Relaxed structures: C2/m NbAs2(001) on R-3m SrCN2(01-12)

7 cells of NbAs2(001) on 5 of SrCN2(01-12), with [130] along [20-2-1]; the film is strained by +2.4% and −4.3% in the plane and +0.6% along its normal. The learned potential PET-MAD placed the film on the substrate, for up to three pairs of terminations. DFT then relaxed up to 6 Å on each side of the interface, with the rest of the substrate held and the rest of the film rigid, and the same atoms of each slab alone.

The interface (56 As, 30 C, 60 N, 28 Nb and 30 Sr atoms), relaxed in r2SCAN+rVV10:
204
Lattice="3.9522 5.533 0 -11.8565 11.066 0 0 0 44.8" pbc="T T F"
N 0.002 2.302 7.171
N -7.903 7.835 7.171
N -3.95 7.835 7.171
N 0.002 7.835 7.171
N -7.903 13.368 7.171
C 0.003 1.136 7.524
C -3.95 6.669 7.524
C 0.003 6.669 7.524
C -7.902 12.202 7.524
C -3.95 12.202 7.524
Sr -1.973 3.843 7.568
Sr 1.979 3.843 7.568
Sr -9.877 9.376 7.568
Sr -5.925 9.376 7.568
Sr -1.973 9.376 7.568
N -3.949 5.491 7.907
N 0.003 5.491 7.907
N -7.901 11.024 7.907
N -3.949 11.024 7.907
N -7.901 16.557 7.907
N -1.977 3.756 10.132
N 1.975 3.756 10.132
N -9.881 9.289 10.132
N -5.929 9.289 10.132
N -1.977 9.289 10.132
C -1.977 2.625 10.607
Sr -3.952 5.396 10.568
Sr 0.001 5.396 10.568
C -5.929 8.158 10.607
C -1.977 8.158 10.607
Sr -7.904 10.929 10.568
Sr -3.952 10.929 10.568
C -9.882 13.691 10.607
C -5.929 13.691 10.607
Sr -7.904 16.462 10.568
N -5.929 7.029 11.087
N -1.977 7.029 11.087
N 1.976 7.029 11.087
N -9.881 12.562 11.087
N -5.929 12.562 11.087
N -3.952 5.188 13.201
N 0 5.188 13.201
N -7.904 10.721 13.201
N -3.952 10.721 13.201
N -7.904 16.254 13.201
C -3.952 4.065 13.709
C 0 4.065 13.709
Sr -5.928 6.832 13.709
Sr -1.976 6.832 13.709
Sr 1.976 6.831 13.709
C -7.904 9.598 13.709
C -3.952 9.598 13.709
Sr -9.88 12.364 13.709
Sr -5.928 12.364 13.709
C -7.904 15.131 13.709
N 0 2.942 14.217
N -7.904 8.475 14.217
N -3.952 8.475 14.217
N 0 8.475 14.217
N -7.904 14.008 14.217
N -5.928 6.599 16.319
N -1.976 6.599 16.319
N 1.976 6.599 16.319
N -9.88 12.132 16.319
N -5.928 12.132 16.319
Sr 0 2.71 16.827
C -1.976 5.476 16.827
C 1.976 5.476 16.827
Sr -7.904 8.243 16.827
Sr -3.952 8.243 16.827
Sr 0 8.243 16.827
C -9.88 11.01 16.827
C -5.928 11.009 16.827
C -1.976 11.009 16.827
Sr -7.904 13.776 16.827
N -1.976 4.354 17.336
N 1.976 4.354 17.336
N -9.88 9.887 17.336
N -5.928 9.887 17.336
N -1.976 9.887 17.336
N -0.025 7.995 19.341
N -0.004 2.367 19.413
N -7.871 13.604 19.424
N -4.013 8.02 19.476
N -7.839 8.078 19.48
C -0.055 6.845 19.767
Sr 1.922 4.08 19.903
Sr -9.859 9.728 19.928
Sr -5.889 9.836 19.948
C -0.043 1.276 19.982
Sr -1.996 4.012 19.976
C -3.978 6.893 19.971
Sr -1.947 9.608 19.963
C -7.906 12.505 19.974
C -3.813 12.508 20.022
N -0.074 5.707 20.231
N -0.079 0.179 20.54
N -3.944 5.776 20.497
N -7.938 11.405 20.525
N -3.751 11.401 20.567
N -1.855 8.139 22.246
N -2.142 2.795 22.343
N 1.661 3.952 22.466
N -9.78 9.444 22.474
N -5.873 9.904 22.476
Sr 0.157 6.382 22.722
C -1.62 9.11 22.949
C 1.55 2.847 22.97
C -1.983 3.801 22.995
Sr -3.798 6.562 23.059
Sr -7.953 16.28 23.119
Sr -8.064 11.277 23.164
Sr -3.818 11.38 23.243
C -5.607 14.12 23.322
C -5.904 9.044 23.35
N -10.381 12.793 23.505
N -1.83 4.885 23.607
N -1.419 10.14 23.61
N -5.409 13.176 24.112
N -5.946 8.089 24.157
Nb -1.53 5.196 25.739
As -0.203 7.408 25.725
Nb -7.761 8.42 25.736
Nb -10.53 12.573 25.711
Nb -1.06 9.87 25.842
As -8.966 14.669 25.756
Nb -4.546 9.05 25.922
As -6.558 10.663 25.929
Nb -6.918 13.22 25.885
Nb 1.877 5.898 26.1
As -3.7 6.599 26.099
As -9.817 10.064 26.101
As -0.861 2.731 26.178
As -3.222 11.358 26.198
As -8.749 12.453 27.729
As -3.131 4.397 27.766
As -2.617 9.143 27.83
As -0.178 0.542 27.855
As 0.17 5.251 27.889
As -6.041 8.37 27.852
As -5.295 13.188 27.86
Nb 0.943 2.818 28.327
Nb -5.312 5.891 28.299
Nb -1.948 6.695 28.282
Nb -8.096 9.935 28.284
Nb -4.737 10.666 28.311
Nb -7.479 14.685 28.299
Nb 1.573 7.531 28.353
As -0.915 3.161 30.224
As 2.482 3.956 30.205
As -3.777 7.087 30.193
As -0.393 7.892 30.179
As -9.943 10.279 30.207
As -6.608 11.062 30.206
As -3.213 11.836 30.207
As -4.949 4.656 30.625
As -1.561 5.446 30.625
As 1.827 6.237 30.625
As -7.772 8.608 30.625
As -4.384 9.398 30.625
As -10.595 12.56 30.625
As -7.207 13.351 30.625
Nb -0.62 1.859 32.494
Nb -3.443 5.811 32.494
Nb -0.055 6.601 32.494
Nb -6.266 9.763 32.494
Nb -2.878 10.553 32.494
Nb -9.089 13.715 32.494
Nb -5.701 14.505 32.494
As -2.775 3.331 33.068
As 0.613 4.122 33.068
As -5.598 7.283 33.068
As -2.21 8.074 33.068
As -8.421 11.235 33.068
As -5.033 12.026 33.068
As -7.856 15.978 33.068
As 1.199 1.749 34.586
As -5.012 4.911 34.586
As -1.624 5.702 34.586
As 1.763 6.492 34.586
As -7.835 8.863 34.586
As -4.447 9.654 34.586
As -7.27 13.606 34.586
Nb -0.955 3.215 35.148
Nb 2.433 4.005 35.148
Nb -3.778 7.167 35.148
Nb -0.39 7.958 35.148
Nb -9.989 10.329 35.148
Nb -6.601 11.119 35.148
Nb -3.213 11.91 35.148
As -2.826 3.576 37.131
As 0.562 4.367 37.131
As -5.649 7.529 37.131
As -2.261 8.319 37.131
As -8.472 11.481 37.131
As -5.084 12.271 37.131
As -7.907 16.223 37.131
As -0.735 2.32 37.644
As -3.558 6.272 37.644
As -0.17 7.062 37.644
As -9.768 9.434 37.644
As -6.381 10.224 37.644
As -2.993 11.015 37.644
As -9.204 14.176 37.644

The strained slab of C2/m NbAs2(001) alone (56 As and 28 Nb atoms), relaxed in r2SCAN+rVV10:
84
Lattice="3.9522 5.533 0 -11.8565 11.066 0 0 0 25.6" pbc="T T F"
As -0.635 2.049 6.885
As -3.458 6.001 6.885
As -0.07 6.791 6.885
As -9.668 9.163 6.885
As -6.28 9.953 6.884
As -2.893 10.744 6.884
As -9.104 13.905 6.884
Nb -1.312 4.468 7.27
Nb 2.076 5.258 7.27
Nb -7.523 7.63 7.269
Nb -4.134 8.42 7.27
Nb -0.748 9.21 7.27
Nb -10.346 11.582 7.27
Nb -6.958 12.372 7.27
As -0.279 0.483 9.133
As -3.102 4.435 9.133
As 0.286 5.225 9.133
As -5.925 8.387 9.133
As -2.537 9.177 9.133
As -8.748 12.339 9.133
As -5.36 13.129 9.133
Nb 0.945 2.818 9.35
Nb -5.266 5.979 9.35
Nb -1.878 6.77 9.351
Nb 1.51 7.56 9.35
Nb -8.089 9.931 9.35
Nb -4.701 10.722 9.351
Nb -7.524 14.674 9.35
As -0.915 3.124 11.25
As 2.473 3.915 11.25
As -3.738 7.076 11.25
As -0.35 7.867 11.25
As -9.948 10.238 11.25
As -6.561 11.028 11.25
As -3.173 11.819 11.25
As -4.919 4.633 11.688
As -1.532 5.423 11.688
As 1.856 6.213 11.688
As -7.742 8.585 11.688
As -4.355 9.375 11.688
As -10.565 12.537 11.688
As -7.178 13.327 11.688
Nb -0.59 1.835 13.557
Nb -3.413 5.787 13.557
Nb -0.026 6.578 13.557
Nb -6.236 9.74 13.557
Nb -2.849 10.53 13.557
Nb -9.059 13.692 13.557
Nb -5.672 14.482 13.557
As -2.745 3.308 14.131
As 0.642 4.098 14.131
As -5.568 7.26 14.131
As -2.181 8.05 14.131
As -8.391 11.212 14.131
As -5.004 12.003 14.131
As -7.827 15.955 14.131
As 1.228 1.726 15.649
As -4.982 4.888 15.649
As -1.595 5.678 15.649
As 1.793 6.469 15.649
As -7.805 8.84 15.649
As -4.418 9.63 15.649
As -7.241 13.583 15.649
Nb -0.926 3.192 16.211
Nb 2.462 3.982 16.211
Nb -3.748 7.144 16.211
Nb -0.361 7.934 16.211
Nb -9.959 10.306 16.211
Nb -6.572 11.096 16.211
Nb -3.184 11.886 16.211
As -2.796 3.553 18.194
As 0.591 4.344 18.194
As -5.619 7.505 18.194
As -2.232 8.296 18.194
As -8.442 11.457 18.194
As -5.055 12.248 18.194
As -7.878 16.2 18.194
As -0.705 2.297 18.707
As -3.528 6.249 18.707
As -0.141 7.039 18.707
As -9.739 9.411 18.707
As -6.351 10.201 18.707
As -2.964 10.991 18.707
As -9.174 14.153 18.707

The strained slab of C2/m NbAs2(001) alone (56 As and 28 Nb atoms), relaxed in r2SCAN+rVV10:
84
Lattice="3.9522 5.533 0 -11.8565 11.066 0 0 0 25.6" pbc="T T F"
As -4.269 4.045 6.65
As -0.881 4.835 6.65
As 2.506 5.626 6.65
As -7.092 7.997 6.65
As -3.704 8.788 6.65
As -9.915 11.949 6.65
As -6.527 12.74 6.65
Nb -0.123 2.028 8.011
Nb -2.946 5.98 8.011
Nb 0.442 6.77 8.011
Nb -9.156 9.142 8.011
Nb -5.769 9.932 8.011
Nb -2.381 10.723 8.011
Nb -8.592 13.884 8.011
As -2.275 3.511 8.6
As 1.112 4.301 8.6
As -5.098 7.463 8.6
As -1.711 8.253 8.6
As -11.309 10.624 8.6
As -7.921 11.415 8.6
As -4.534 12.205 8.6
As -4.51 5.076 10.07
As -1.123 5.866 10.07
As 2.265 6.657 10.07
As -7.333 9.028 10.07
As -3.946 9.818 10.07
As -10.156 12.98 10.07
As -6.769 13.771 10.07
Nb -0.453 3.381 10.721
Nb 2.934 4.172 10.721
Nb -6.664 6.543 10.721
Nb -3.276 7.334 10.721
Nb 0.111 8.124 10.721
Nb -9.487 10.495 10.721
Nb -6.099 11.286 10.721
As -2.326 3.742 12.577
As 1.062 4.532 12.577
As -5.149 7.694 12.577
As -1.761 8.484 12.577
As -11.359 10.855 12.577
As -7.971 11.646 12.577
As -4.584 12.436 12.577
As -0.122 2.075 13.011
As -2.945 6.028 13.011
As 0.443 6.818 13.011
As -9.155 9.189 13.011
As -5.768 9.98 13.011
As -2.38 10.77 13.011
As -8.591 13.932 13.011
Nb -1.994 2.444 14.87
Nb 1.393 3.235 14.87
Nb -4.817 6.396 14.87
Nb -1.43 7.187 14.87
Nb -7.64 10.349 14.87
Nb -4.253 11.139 14.87
Nb -7.076 15.091 14.87
As -4.146 3.906 15.477
As -0.759 4.697 15.477
As 2.629 5.487 15.477
As -6.969 7.858 15.477
As -3.582 8.649 15.477
As -9.792 11.81 15.477
As -6.405 12.601 15.477
As -0.166 2.314 16.976
As -2.989 6.266 16.976
As 0.399 7.057 16.976
As -9.2 9.428 16.976
As -5.812 10.219 16.976
As -2.424 11.009 16.976
As -8.635 14.171 16.976
Nb -2.305 3.789 17.611
Nb 1.082 4.579 17.611
Nb -5.128 7.741 17.611
Nb -1.741 8.531 17.611
Nb -11.339 10.903 17.611
Nb -7.951 11.693 17.611
Nb -4.564 12.483 17.611
As -4.373 4.951 18.92
As -0.986 5.741 18.92
As 2.402 6.532 18.92
As -7.196 8.903 18.92
As -3.809 9.693 18.92
As -10.019 12.855 18.92
As -6.632 13.646 18.92

The interface (56 As, 30 C, 60 N, 28 Nb and 30 Sr atoms), relaxed in r2SCAN+rVV10:
204
Lattice="3.9522 5.533 0 -11.8565 11.066 0 0 0 44.8" pbc="T T F"
N 0.002 2.302 7.044
N -7.903 7.835 7.044
N -3.95 7.835 7.044
N 0.002 7.835 7.044
N -7.903 13.368 7.044
C 0.003 1.136 7.397
Sr -1.973 3.843 7.441
Sr 1.979 3.843 7.441
C -3.95 6.669 7.397
C 0.003 6.669 7.397
Sr -9.877 9.376 7.441
Sr -5.925 9.376 7.441
Sr -1.973 9.376 7.441
C -7.902 12.202 7.397
C -3.95 12.202 7.397
N -3.949 5.491 7.78
N 0.003 5.491 7.78
N -7.901 11.024 7.78
N -3.949 11.024 7.78
N -7.901 16.557 7.78
N -1.977 3.756 10.005
N 1.975 3.756 10.005
N -9.881 9.289 10.005
N -5.929 9.289 10.005
N -1.977 9.289 10.005
Sr -3.952 5.396 10.441
Sr 0.001 5.396 10.441
Sr -7.904 10.929 10.441
Sr -3.952 10.929 10.441
Sr -7.904 16.462 10.441
C -1.977 2.625 10.48
C -5.929 8.158 10.48
C -1.977 8.158 10.48
C -9.882 13.691 10.48
C -5.929 13.691 10.48
N -5.929 7.029 10.96
N -1.977 7.029 10.96
N 1.976 7.029 10.96
N -9.881 12.562 10.96
N -5.929 12.562 10.96
N -3.952 5.188 13.074
N 0 5.188 13.074
N -7.904 10.721 13.074
N -3.952 10.721 13.074
N -7.904 16.254 13.074
C -3.952 4.065 13.582
C 0 4.065 13.582
Sr -5.928 6.832 13.582
Sr -1.976 6.832 13.582
Sr 1.976 6.831 13.582
C -7.904 9.598 13.582
C -3.952 9.598 13.582
Sr -9.88 12.364 13.582
Sr -5.928 12.364 13.582
C -7.904 15.131 13.582
N 0 2.942 14.09
N -7.904 8.475 14.09
N -3.952 8.475 14.09
N 0 8.475 14.09
N -7.904 14.008 14.09
N -5.928 6.599 16.192
N -1.976 6.599 16.192
N 1.976 6.599 16.192
N -9.88 12.132 16.192
N -5.928 12.132 16.192
Sr 0 2.71 16.7
C -1.976 5.476 16.7
C 1.976 5.476 16.7
Sr -7.904 8.243 16.7
Sr -3.952 8.243 16.7
Sr 0 8.243 16.7
C -9.88 11.01 16.7
C -5.928 11.009 16.7
C -1.976 11.009 16.7
Sr -7.904 13.776 16.7
N -1.976 4.354 17.208
N 1.976 4.354 17.208
N -9.88 9.887 17.208
N -5.928 9.887 17.208
N -1.976 9.887 17.208
N -0.001 2.47 19.311
N -7.906 8.046 19.305
N -3.982 8.013 19.313
N -0.012 7.989 19.318
N -7.888 13.576 19.298
C -0.006 1.349 19.818
Sr -1.987 4.096 19.82
Sr 1.979 4.114 19.813
C -3.977 6.868 19.761
C -0.007 6.854 19.793
Sr -1.999 9.627 19.826
Sr -9.875 9.689 19.803
Sr -5.939 9.686 19.809
C -3.951 12.442 19.773
C -7.902 12.454 19.799
N -3.971 5.724 20.211
N -3.952 11.307 20.244
N -0.01 0.229 20.323
N 0 5.719 20.267
N -7.916 11.333 20.302
N 1.954 3.936 22.437
N -9.854 9.564 22.389
N -5.929 9.667 22.417
N -2.024 3.986 22.504
N -2.013 9.634 22.501
C -1.97 8.412 22.681
C -5.927 8.472 22.727
C -1.993 2.792 22.808
Sr -0.005 5.599 22.841
Sr -3.968 5.703 22.785
N -1.93 7.202 22.828
Sr -3.973 11.285 22.832
C -5.946 13.945 22.827
Sr -0.005 0.035 22.9
C 1.926 2.789 22.89
Sr -7.924 11.22 22.888
N -5.926 7.286 23.016
N 1.993 7.142 23.114
N -5.989 12.805 23.259
N -9.95 12.725 23.355
As -0.235 2.754 25.81
As 0.296 7.519 25.85
As -3.053 6.661 25.931
As -9.243 9.784 25.898
As -5.832 10.55 25.917
As -2.431 11.331 25.946
As -8.666 14.552 25.854
As 1.106 4.749 26.437
As -2.311 3.969 26.464
As -5.128 7.917 26.542
As -1.766 8.722 26.534
As -11.324 11.078 26.472
As -7.935 11.846 26.477
As -4.535 12.628 26.5
Nb -0.403 3.498 28.36
Nb 2.989 4.287 28.369
Nb -6.62 6.66 28.409
Nb -3.237 7.455 28.418
Nb 0.156 8.244 28.388
Nb -9.433 10.612 28.383
Nb -6.048 11.4 28.39
As -4.461 5.176 29.024
As -1.067 5.967 29.018
As 2.321 6.762 29.008
As -7.286 9.13 29.014
As -3.901 9.921 29.023
As -10.104 13.086 29.006
As -6.719 13.874 29.008
As -2.228 3.654 30.438
As 1.153 4.443 30.43
As -11.27 10.767 30.438
As -7.881 11.558 30.444
As -5.055 7.607 30.466
As -1.661 8.398 30.458
As -4.495 12.348 30.454
Nb -0.082 2.185 31.061
Nb -2.905 6.137 31.061
Nb 0.482 6.928 31.061
Nb -9.116 9.299 31.061
Nb -5.728 10.089 31.061
Nb -2.341 10.88 31.061
Nb -8.551 14.042 31.061
As -4.412 4.981 32.93
As -1.025 5.772 32.93
As 2.363 6.562 32.93
As -7.235 8.934 32.93
As -3.848 9.724 32.93
As -10.058 12.886 32.93
As -6.671 13.676 32.93
As -0.408 3.47 33.365
As 2.979 4.261 33.365
As -6.619 6.632 33.365
As -3.231 7.423 33.365
As 0.156 8.213 33.365
As -9.442 10.584 33.365
As -6.054 11.375 33.365
Nb -1.935 2.374 35.285
Nb 1.453 3.165 35.285
Nb -4.758 6.327 35.285
Nb -1.37 7.117 35.285
Nb -7.581 10.279 35.285
Nb -4.193 11.069 35.285
Nb -7.016 15.021 35.285
As 0.232 0.843 35.453
As -2.591 4.795 35.453
As 0.796 5.586 35.453
As -5.414 8.747 35.453
As -2.027 9.538 35.453
As -8.237 12.7 35.453
As -4.85 13.49 35.453
Nb -4.214 4.104 37.336
Nb -0.826 4.894 37.336
Nb 2.561 5.684 37.336
Nb -7.037 8.056 37.336
Nb -3.649 8.846 37.336
Nb -9.86 12.008 37.336
Nb -6.472 12.798 37.336
As -0.137 2.478 37.73
As -2.96 6.43 37.73
As 0.427 7.221 37.73
As -9.171 9.592 37.73
As -5.783 10.382 37.73
As -2.396 11.173 37.73
As -8.606 14.335 37.73

The strained slab of C2/m NbAs2(001) alone (56 As and 28 Nb atoms), relaxed in r2SCAN+rVV10:
84
Lattice="3.9522 5.533 0 -11.8565 11.066 0 0 0 25.6" pbc="T T F"
As -0.248 2.714 6.861
As -3.071 6.666 6.861
As 0.317 7.457 6.861
As -9.281 9.828 6.861
As -5.893 10.617 6.862
As -2.505 11.409 6.861
As -8.716 14.57 6.861
As -2.331 3.961 7.466
As 1.057 4.75 7.466
As -5.154 7.913 7.467
As -1.767 8.702 7.466
As -11.364 11.073 7.466
As -7.977 11.864 7.466
As -4.589 12.654 7.466
Nb -0.438 3.507 9.368
Nb 2.95 4.297 9.368
Nb -6.648 6.668 9.368
Nb -3.261 7.459 9.368
Nb 0.127 8.249 9.368
Nb -9.472 10.62 9.368
Nb -6.084 11.411 9.368
As -4.493 5.187 9.992
As -1.105 5.978 9.992
As 2.282 6.768 9.992
As -7.316 9.139 9.992
As -3.928 9.93 9.992
As -10.139 13.092 9.992
As -6.752 13.882 9.992
As -2.267 3.664 11.428
As 1.121 4.454 11.428
As -5.09 7.616 11.428
As -1.702 8.406 11.428
As -11.3 10.778 11.428
As -7.912 11.568 11.428
As -4.525 12.359 11.428
Nb -0.117 2.197 12.041
Nb -2.939 6.149 12.041
Nb 0.448 6.94 12.041
Nb -9.15 9.311 12.041
Nb -5.763 10.101 12.041
Nb -2.375 10.892 12.041
Nb -8.585 14.054 12.041
As -4.447 4.994 13.911
As -1.059 5.784 13.911
As 2.329 6.574 13.911
As -7.269 8.946 13.911
As -3.882 9.736 13.911
As -10.092 12.898 13.911
As -6.705 13.688 13.911
As -0.442 3.482 14.345
As 2.945 4.273 14.345
As -6.653 6.644 14.345
As -3.265 7.435 14.345
As 0.122 8.225 14.345
As -9.476 10.596 14.345
As -6.088 11.387 14.345
Nb -1.969 2.387 16.265
Nb 1.419 3.177 16.265
Nb -4.792 6.339 16.265
Nb -1.404 7.129 16.265
Nb -7.615 10.291 16.265
Nb -4.227 11.081 16.265
Nb -7.05 15.034 16.265
As 0.197 0.855 16.433
As -2.625 4.807 16.433
As 0.762 5.598 16.433
As -5.449 8.759 16.433
As -2.061 9.55 16.433
As -8.271 12.712 16.433
As -4.884 13.502 16.433
Nb -4.248 4.116 18.316
Nb -0.861 4.906 18.316
Nb 2.527 5.697 18.316
Nb -7.071 8.068 18.316
Nb -3.684 8.858 18.316
Nb -9.894 12.02 18.316
Nb -6.507 12.81 18.316
As -0.172 2.49 18.71
As -2.994 6.442 18.71
As 0.393 7.233 18.71
As -9.205 9.604 18.71
As -5.817 10.395 18.71
As -2.43 11.185 18.71
As -8.64 14.347 18.71
